Relaxed structures: Pnma CuSbS2(001) on Pbca ZnSb(001)

2 cells of CuSbS2(001) on 1 of ZnSb(001), with [100] along [100]; the film is strained by +2.5% and +2.0% in the plane and −1.9% along its normal. The learned potential PET-MAD placed the film on the substrate, for up to three pairs of terminations. DFT then relaxed up to 6 Å on each side of the interface, with the rest of the substrate held and the rest of the film rigid, and the same atoms of each slab alone.

The interface (16 Cu, 32 S, 40 Sb and 24 Zn atoms), relaxed in r2SCAN+rVV10:
112
Lattice="6.194 0 0 0 7.6915 0 0 0 64" pbc="T T F"
Sb 5.323 0.52 6.731
Sb 3.958 4.362 6.728
Zn 5.973 2.819 7.692
Zn 3.3 6.662 7.67
Sb 2.211 3.234 8.637
Sb 0.875 7.08 8.637
Zn 3.727 1.141 8.901
Zn 5.531 5.002 8.905
Zn 0.305 0.861 10.744
Zn 2.79 4.704 10.743
Sb 5.266 3.227 10.903
Sb 4.025 7.071 10.902
Sb 2.216 0.639 12.667
Sb 0.881 4.485 12.667
Zn 3.338 3.038 12.805
Zn 5.953 6.884 12.805
Zn 0.241 3.038 14.806
Zn 2.856 6.884 14.806
Sb 5.313 0.639 14.944
Sb 3.978 4.485 14.944
Sb 2.216 3.206 16.716
Sb 0.881 7.052 16.716
Zn 3.338 0.808 16.854
Zn 5.953 4.654 16.854
Zn 0.241 0.808 18.855
Zn 2.856 4.654 18.855
Sb 5.313 3.206 18.993
Sb 3.978 7.052 18.993
Sb 2.216 0.639 20.764
Sb 0.881 4.485 20.764
Zn 3.338 3.038 20.902
Zn 5.953 6.884 20.902
Zn 0.241 3.038 22.903
Zn 2.856 6.884 22.903
Sb 5.313 0.639 23.041
Sb 3.978 4.485 23.041
Sb 2.231 3.204 24.805
Sb 0.868 7.046 24.8
Zn 5.958 4.647 24.945
Zn 3.338 0.801 24.959
Zn 0.302 0.868 26.9
Zn 2.941 4.682 26.892
Sb 5.341 3.22 27.098
Sb 3.949 7.098 27.142
Sb 1.008 4.536 28.721
Sb 2.132 0.708 28.843
Zn 6.025 6.856 28.836
Zn 3.313 3.049 28.983
S 4.667 3.536 31.006
S 4.891 7.428 31.038
Cu 0.835 3.594 31.08
Cu 1.019 7.524 31.055
S 1.64 1.762 32.233
S 1.708 5.58 32.161
Sb 4.119 5.566 32.633
Sb 4.058 1.748 32.726
Sb 0.8 7.358 34.433
Sb 0.773 3.522 34.457
S 3.202 3.539 34.97
S 3.218 7.384 34.953
Cu 4.01 1.607 35.978
Cu 4.01 5.452 35.978
S 0.117 1.635 36.065
S 0.117 5.481 36.065
S 3.215 1.633 38.125
S 3.215 5.479 38.125
Cu 0.912 1.607 38.21
Cu 0.912 5.452 38.21
S 0.117 3.532 39.236
S 0.117 7.378 39.236
Sb 3.891 3.589 39.742
Sb 3.891 7.434 39.742
Sb 1.071 1.521 41.524
Sb 1.071 5.366 41.524
S 4.845 1.574 42.029
S 4.845 5.42 42.029
S 1.745 3.478 43.141
Cu 4.045 3.502 43.054
S 1.745 7.324 43.141
Cu 4.045 7.348 43.054
S 4.841 3.479 45.2
S 4.841 7.325 45.2
Cu 0.945 3.498 45.288
Cu 0.945 7.344 45.288
S 1.746 1.573 46.313
S 1.746 5.418 46.313
Sb 4.164 1.522 46.813
Sb 4.164 5.368 46.813
Sb 0.793 3.594 48.596
Sb 0.793 7.439 48.596
S 3.215 3.532 49.097
S 3.215 7.378 49.097
Cu 4.01 1.607 50.125
Cu 4.01 5.452 50.125
S 0.117 1.635 50.212
S 0.117 5.481 50.212
S 3.215 1.633 52.272
S 3.215 5.479 52.272
Cu 0.912 1.607 52.356
Cu 0.912 5.452 52.356
S 0.16 3.535 53.342
S 0.16 7.38 53.342
Sb 3.976 3.553 53.831
Sb 3.976 7.399 53.831
Sb 1.19 1.629 55.792
Sb 1.19 5.475 55.792
S 5.068 1.621 56.555
Cu 3.984 3.544 56.578
S 5.068 5.467 56.555
Cu 3.984 7.389 56.578
S 1.88 3.551 57.338
S 1.88 7.397 57.338

The strained slab of Pnma CuSbS2(001) alone (16 Cu, 32 S and 16 Sb atoms), relaxed in r2SCAN+rVV10:
64
Lattice="6.194 0 0 0 7.6915 0 0 0 40.32" pbc="T T F"
S 4.881 3.51 6.978
S 4.882 7.356 6.978
S 1.862 1.585 7.74
S 1.862 5.431 7.739
Cu 0.792 3.507 7.752
Cu 0.792 7.353 7.752
Sb 4.175 1.588 8.51
Sb 4.175 5.434 8.51
Sb 0.81 3.519 10.48
Sb 0.81 7.365 10.48
S 3.191 3.499 10.957
S 3.191 7.345 10.957
Cu 3.947 1.569 11.969
Cu 3.947 5.415 11.969
S 0.054 1.598 12.056
S 0.054 5.444 12.056
S 3.152 1.595 14.116
S 3.152 5.441 14.116
Cu 0.849 1.569 14.201
Cu 0.849 5.415 14.201
S 0.054 3.495 15.227
S 0.054 7.341 15.227
Sb 3.828 3.551 15.733
Sb 3.828 7.397 15.733
Sb 1.008 1.483 17.515
Sb 1.008 5.329 17.515
S 4.782 1.537 18.02
S 4.782 5.383 18.02
Cu 3.982 3.465 19.045
Cu 3.982 7.31 19.045
S 1.682 3.441 19.132
S 1.682 7.286 19.132
S 4.778 3.442 21.191
S 4.778 7.288 21.191
Cu 0.882 3.461 21.279
Cu 0.882 7.307 21.279
S 1.683 1.535 22.304
S 1.683 5.381 22.304
Sb 4.101 1.485 22.804
Sb 4.101 5.33 22.804
Sb 0.73 3.556 24.587
Sb 0.73 7.402 24.587
S 3.152 3.494 25.088
S 3.152 7.34 25.088
Cu 3.947 1.569 26.116
Cu 3.947 5.415 26.116
S 0.054 1.598 26.203
S 0.054 5.444 26.203
Cu 0.849 1.569 28.348
S 3.152 1.595 28.263
Cu 0.849 5.415 28.348
S 3.152 5.441 28.263
S 0.097 3.497 29.333
S 0.097 7.343 29.333
Sb 3.913 3.516 29.822
Sb 3.913 7.362 29.822
Sb 1.127 1.592 31.784
Sb 1.127 5.437 31.784
S 5.005 1.584 32.546
S 5.005 5.43 32.546
Cu 3.921 3.506 32.569
Cu 3.921 7.352 32.569
S 1.817 3.514 33.329
S 1.817 7.359 33.329

The interface (16 Cu, 32 S, 40 Sb and 24 Zn atoms), relaxed in r2SCAN+rVV10:
112
Lattice="6.194 0 0 0 7.6915 0 0 0 64" pbc="T T F"
Sb 5.323 0.52 6.61
Sb 3.958 4.362 6.606
Zn 3.3 6.662 7.549
Zn 5.973 2.819 7.571
Sb 2.211 3.234 8.516
Sb 0.875 7.08 8.516
Zn 3.727 1.141 8.78
Zn 5.531 5.002 8.784
Zn 0.305 0.861 10.623
Zn 2.79 4.704 10.622
Sb 5.266 3.227 10.782
Sb 4.025 7.071 10.78
Sb 2.216 0.639 12.546
Sb 0.881 4.485 12.546
Zn 3.338 3.038 12.684
Zn 5.953 6.884 12.684
Zn 0.241 3.038 14.685
Zn 2.856 6.884 14.685
Sb 5.313 0.639 14.823
Sb 3.978 4.485 14.823
Sb 2.216 3.206 16.595
Sb 0.881 7.052 16.595
Zn 3.338 0.808 16.733
Zn 5.953 4.654 16.733
Zn 0.241 0.808 18.733
Zn 2.856 4.654 18.733
Sb 5.313 3.206 18.872
Sb 3.978 7.052 18.872
Sb 2.216 0.639 20.643
Sb 0.881 4.485 20.643
Zn 3.338 3.038 20.781
Zn 5.953 6.884 20.781
Zn 0.241 3.038 22.782
Zn 2.856 6.884 22.782
Sb 5.313 0.639 22.92
Sb 3.978 4.485 22.92
Sb 2.22 3.178 24.65
Sb 0.869 7.056 24.712
Zn 5.932 4.661 24.846
Zn 3.36 0.791 24.86
Zn 2.793 4.85 26.602
Zn 0.076 0.899 26.732
Sb 5.311 3.318 27.059
Sb 3.988 7.131 27.123
Sb 2.012 0.821 28.545
Sb 1.039 4.714 28.529
Zn 3.16 3.125 28.577
Zn 5.942 6.94 29.04
Sb 2.438 6.782 30.989
Sb 2.462 3.012 31.271
S 6.151 6.81 31.425
S 0.057 2.885 31.529
Cu 5.468 1.006 32.543
Cu 5.477 4.822 32.468
S 3.183 0.922 32.636
S 3.215 4.815 32.793
S 0.064 0.94 34.697
S 0.055 4.812 34.687
Cu 2.367 0.917 34.782
Cu 2.329 4.76 34.87
S 3.159 2.84 35.82
S 3.159 6.686 35.82
Sb 5.577 2.891 36.321
Sb 5.577 6.736 36.321
Sb 2.206 0.819 38.103
Sb 2.206 4.665 38.103
S 4.628 0.881 38.604
S 4.628 4.727 38.604
Cu 5.423 2.806 39.632
Cu 5.423 6.652 39.632
S 1.53 2.777 39.719
S 1.53 6.623 39.719
S 4.628 2.78 41.779
S 4.628 6.626 41.779
Cu 2.325 2.806 41.864
Cu 2.325 6.652 41.864
S 1.53 0.88 42.89
S 1.53 4.726 42.89
Sb 5.304 0.824 43.396
Sb 5.304 4.67 43.396
Sb 2.484 2.892 45.178
Sb 2.484 6.738 45.178
S 0.064 2.838 45.683
S 0.064 6.684 45.683
Cu 5.458 0.911 46.707
Cu 5.458 4.756 46.707
S 3.158 0.935 46.795
S 3.158 4.781 46.795
S 0.06 0.933 48.853
Cu 2.358 0.914 48.941
S 0.06 4.779 48.853
Cu 2.358 4.76 48.941
S 3.159 2.84 49.967
S 3.159 6.686 49.967
Sb 5.577 2.891 50.467
Sb 5.577 6.736 50.467
Sb 2.206 0.819 52.25
Sb 2.206 4.665 52.25
S 4.628 0.881 52.751
S 4.628 4.727 52.751
S 1.525 2.772 53.847
Cu 5.416 2.807 53.753
S 1.525 6.618 53.847
Cu 5.416 6.652 53.753
S 4.601 2.787 55.889
S 4.601 6.633 55.889
Cu 2.319 2.796 55.998
Cu 2.319 6.642 55.998
S 1.558 0.875 56.997
S 1.558 4.721 56.997
Sb 5.425 0.863 57.411
Sb 5.425 4.708 57.411

The strained slab of Pnma CuSbS2(001) alone (16 Cu, 32 S and 16 Sb atoms), relaxed in r2SCAN+rVV10:
64
Lattice="6.194 0 0 0 7.6915 0 0 0 40.32" pbc="T T F"
Sb 2.38 2.854 7.02
Sb 2.379 6.7 7.023
S 0.053 2.854 7.449
S 0.052 6.7 7.45
Cu 5.494 0.931 8.432
Cu 5.495 4.776 8.432
S 3.217 0.932 8.532
S 3.217 4.777 8.532
S 0.076 0.946 10.582
S 0.076 4.792 10.582
Cu 2.376 0.921 10.659
Cu 2.376 4.766 10.659
S 3.176 2.844 11.694
S 3.176 6.69 11.694
Sb 5.595 2.895 12.194
Sb 5.595 6.74 12.194
Sb 2.224 0.823 13.976
Sb 2.224 4.669 13.976
S 4.646 0.885 14.478
S 4.646 4.731 14.478
Cu 5.44 2.81 15.505
Cu 5.44 6.656 15.505
S 1.548 2.781 15.592
S 1.548 6.627 15.592
Cu 2.343 2.81 17.737
S 4.646 2.784 17.652
S 4.646 6.63 17.652
Cu 2.343 6.656 17.737
S 1.548 0.884 18.763
S 1.548 4.73 18.763
Sb 5.322 0.828 19.269
Sb 5.322 4.674 19.269
Sb 2.502 2.896 21.051
Sb 2.502 6.742 21.051
S 0.082 2.842 21.556
S 0.082 6.688 21.556
Cu 5.475 0.915 22.581
Cu 5.475 4.761 22.581
S 3.176 0.939 22.668
S 3.176 4.785 22.668
S 0.077 0.937 24.727
S 0.077 4.783 24.727
Cu 2.376 0.918 24.815
Cu 2.376 4.764 24.815
S 3.176 2.844 25.84
S 3.176 6.69 25.84
Sb 5.595 2.895 26.34
Sb 5.595 6.74 26.34
Sb 2.224 0.823 28.123
Sb 2.224 4.669 28.123
S 4.646 0.885 28.624
S 4.646 4.731 28.624
Cu 5.434 2.811 29.627
Cu 5.434 6.657 29.627
S 1.543 2.776 29.72
S 1.543 6.622 29.72
S 4.618 2.791 31.762
S 4.618 6.637 31.762
Cu 2.336 2.8 31.872
Cu 2.336 6.646 31.872
S 1.576 0.879 32.87
S 1.576 4.725 32.87
Sb 5.442 0.867 33.285
Sb 5.442 4.712 33.285
